Relaxed structures: Pnma LaScO3(100) on F-43m BP(110)

1 cell of LaScO3(100) on 3 of BP(110), with [001] along [1-1-2]; the film is strained by −2.3% and −3.0% in the plane and +2.3% along its normal. The learned potential PET-MAD placed the film on the substrate, for up to three pairs of terminations. DFT then relaxed up to 6 Å on each side of the interface, with the rest of the substrate held and the rest of the film rigid, and the same atoms of each slab alone.

The strained slab of Pnma LaScO3(100) alone (14 La, 42 O and 14 Sc atoms), relaxed in r2SCAN+rVV10:
70
Lattice="3.201 4.527 0 -6.4021 4.527 0 0 0 33.6" pbc="T T F"
O -2.579 2.45 7.029
O -5.974 4.85 7.03
O 0.332 3.377 7.586
La -1.538 7.522 7.671
O -3.338 4.977 7.941
Sc -1.577 3.912 7.971
Sc -4.929 6.283 7.971
La 1.621 5.201 8.165
O -0.933 5.619 9.131
O -3.534 7.458 9.13
O 0.714 1.157 9.723
O -1.888 2.997 9.722
La -3.102 5.311 10.531
O 1.324 4.779 10.684
Sc 0.032 6.339 10.866
Sc -3.178 8.608 10.866
O -4.45 3.404 11.014
La 0 2.908 11.228
O -1.247 5.237 12.087
O -3.792 7.035 12.087
O 0.352 0.701 12.637
O -2.193 2.505 12.635
La -1.6 7.437 13.524
O 0.36 3.418 13.629
Sc -1.561 4.096 13.836
Sc -4.761 6.358 13.835
O -3.479 4.776 14.04
La 1.68 5.282 14.144
O -0.923 5.686 15.031
O -3.469 7.484 15.032
O 0.673 1.161 15.597
O -1.871 2.96 15.598
La -3.12 5.282 16.487
O 1.324 4.777 16.588
Sc 0.04 6.358 16.793
Sc -3.159 8.623 16.792
O -4.442 3.417 16.998
La 0 2.909 17.104
O -1.251 5.231 17.994
O -3.793 7.031 17.994
O 0.352 0.701 18.555
O -2.193 2.505 18.554
La -1.6 7.437 19.442
O 0.36 3.418 19.548
Sc -1.561 4.096 19.755
Sc -4.761 6.358 19.753
O -3.479 4.776 19.959
La 1.68 5.282 20.062
O -0.923 5.686 20.949
O -3.469 7.484 20.95
O 0.673 1.161 21.515
O -1.871 2.96 21.516
La -3.123 5.278 22.362
O 1.326 4.782 22.547
Sc 0.048 6.38 22.722
Sc -3.143 8.638 22.722
O -4.441 3.417 22.924
La -0.019 2.88 23.049
O -1.245 5.194 23.861
O -3.828 7.021 23.86
O 0.399 0.732 24.458
O -2.178 2.554 24.458
La -1.544 7.516 25.439
O 0.239 3.245 25.607
Sc -1.546 4.276 25.602
Sc -4.596 6.432 25.601
La 1.608 5.18 25.914
O -3.457 4.808 25.997
O -0.542 5.738 26.561
O -3.549 7.864 26.562
